Relaxed structures: MgNbCu4

In MgNbCu4, every Mg atom was replaced by Li, Zn, Cd or In. Each began in the structure of MgNbCu4, and the atoms and the lattice relaxed within its symmetry.

MgNbCu4 (F-43m), relaxed in vdW-DF-cx (VASP):
{"group": "F-43m", "cell": {"a": 6.889}, "sites": [["Cu", "16e", 0.1249, 0.1249, 0.6249], ["Mg", "4a", 0, 0, 0], ["Nb", "4c", 0.25, 0.25, 0.25]]}

MgNbCu4 (F-43m), relaxed in r2SCAN-L (VASP):
{"group": "F-43m", "cell": {"a": 6.931}, "sites": [["Cu", "16e", 0.1249, 0.1249, 0.6249], ["Mg", "4a", 0, 0, 0], ["Nb", "4c", 0.25, 0.25, 0.25]]}

LiNbCu4 (F-43m), relaxed in vdW-DF-cx (VASP):
{"group": "F-43m", "cell": {"a": 6.796}, "sites": [["Cu", "16e", 0.1253, 0.1253, 0.6253], ["Li", "4a", 0, 0, 0], ["Nb", "4c", 0.25, 0.25, 0.25]]}

LiNbCu4 (F-43m), relaxed in r2SCAN-L (VASP):
{"group": "F-43m", "cell": {"a": 6.84}, "sites": [["Cu", "16e", 0.1253, 0.1253, 0.6253], ["Li", "4a", 0, 0, 0], ["Nb", "4c", 0.25, 0.25, 0.25]]}

ZnNbCu4 (F-43m), relaxed in vdW-DF-cx (VASP):
{"group": "F-43m", "cell": {"a": 6.777}, "sites": [["Cu", "16e", 0.125, 0.125, 0.625], ["Nb", "4c", 0.25, 0.25, 0.25], ["Zn", "4a", 0, 0, 0]]}

ZnNbCu4 (F-43m), relaxed in r2SCAN-L (VASP):
{"group": "F-43m", "cell": {"a": 6.825}, "sites": [["Cu", "16e", 0.125, 0.125, 0.625], ["Nb", "4c", 0.25, 0.25, 0.25], ["Zn", "4a", 0, 0, 0]]}

CdNbCu4 (F-43m), relaxed in PBEsol (our DFT code):
{"group": "F-43m", "cell": {"a": 6.871}, "sites": [["Cd", "4a", 0, 0, 0], ["Cu", "16e", 0.1247, 0.1247, 0.6247], ["Nb", "4c", 0.25, 0.25, 0.25]]}

CdNbCu4 (F-43m), relaxed in vdW-DF-cx (VASP):
{"group": "F-43m", "cell": {"a": 6.897}, "sites": [["Cd", "4a", 0, 0, 0], ["Cu", "16e", 0.1246, 0.1246, 0.6246], ["Nb", "4c", 0.25, 0.25, 0.25]]}

CdNbCu4 (F-43m), relaxed in r2SCAN-L (VASP):
{"group": "F-43m", "cell": {"a": 6.953}, "sites": [["Cd", "4a", 0, 0, 0], ["Cu", "16e", 0.1246, 0.1246, 0.6246], ["Nb", "4c", 0.25, 0.25, 0.25]]}

CdNbCu4 (F-43m), relaxed in HSE06 (our DFT code):
{"group": "F-43m", "cell": {"a": 6.959}, "sites": [["Cd", "4a", 0, 0, 0], ["Cu", "16e", 0.1245, 0.1245, 0.6245], ["Nb", "4c", 0.25, 0.25, 0.25]]}

InNbCu4 (F-43m), spin-polarized, relaxed in PBEsol (our DFT code):
{"group": "F-43m", "cell": {"a": 6.918}, "sites": [["Cu", "16e", 0.1245, 0.1245, 0.6245], ["In", "4a", 0, 0, 0], ["Nb", "4c", 0.25, 0.25, 0.25]]}

InNbCu4 (F-43m), spin-polarized, relaxed in vdW-DF-cx (VASP) (doubtful):
{"group": "F-43m", "cell": {"a": 6.935}, "sites": [["Cu", "16e", 0.1243, 0.1243, 0.6243], ["In", "4a", 0, 0, 0], ["Nb", "4c", 0.25, 0.25, 0.25]]}

InNbCu4 (F-43m), spin-polarized, relaxed in r2SCAN-L (VASP) (doubtful):
{"group": "F-43m", "cell": {"a": 6.985}, "sites": [["Cu", "16e", 0.1242, 0.1242, 0.6242], ["In", "4a", 0, 0, 0], ["Nb", "4c", 0.25, 0.25, 0.25]]}

InNbCu4 (F-43m), spin-polarized, relaxed in HSE06 (our DFT code):
{"group": "F-43m", "cell": {"a": 7.022}, "sites": [["Cu", "16e", 0.1246, 0.1246, 0.6246], ["In", "4a", 0, 0, 0], ["Nb", "4c", 0.25, 0.25, 0.25]]}

ZnNbCu4 (F-43m), held on the lattice of MgNbCu4, relaxed in r2SCAN (our DFT code):
{"group": "F-43m", "cell": {"a": 6.895}, "sites": [["Cu", "16e", 0.1249, 0.1249, 0.6249], ["Nb", "4c", 0.25, 0.25, 0.25], ["Zn", "4a", 0, 0, 0]]}

ZnNbCu4 (F-43m), held on the lattice of MgNbCu4, relaxed in PBEsol (our DFT code):
{"group": "F-43m", "cell": {"a": 6.864}, "sites": [["Cu", "16e", 0.1249, 0.1249, 0.6249], ["Nb", "4c", 0.25, 0.25, 0.25], ["Zn", "4a", 0, 0, 0]]}

ZnNbCu4 (F-43m), held on the lattice of MgNbCu4, relaxed in vdW-DF-cx (VASP):
{"group": "F-43m", "cell": {"a": 6.888}, "sites": [["Cu", "16e", 0.1249, 0.1249, 0.6249], ["Nb", "4c", 0.25, 0.25, 0.25], ["Zn", "4a", 0, 0, 0]]}

ZnNbCu4 (F-43m), held on the lattice of MgNbCu4, relaxed in r2SCAN-L (VASP):
{"group": "F-43m", "cell": {"a": 6.931}, "sites": [["Cu", "16e", 0.1249, 0.1249, 0.6249], ["Nb", "4c", 0.25, 0.25, 0.25], ["Zn", "4a", 0, 0, 0]]}

ZnNbCu4 (F-43m), held on the lattice of MgNbCu4, relaxed in HSE06 (our DFT code):
{"group": "F-43m", "cell": {"a": 6.95}, "sites": [["Cu", "16e", 0.1248, 0.1248, 0.6248], ["Nb", "4c", 0.25, 0.25, 0.25], ["Zn", "4a", 0, 0, 0]]}
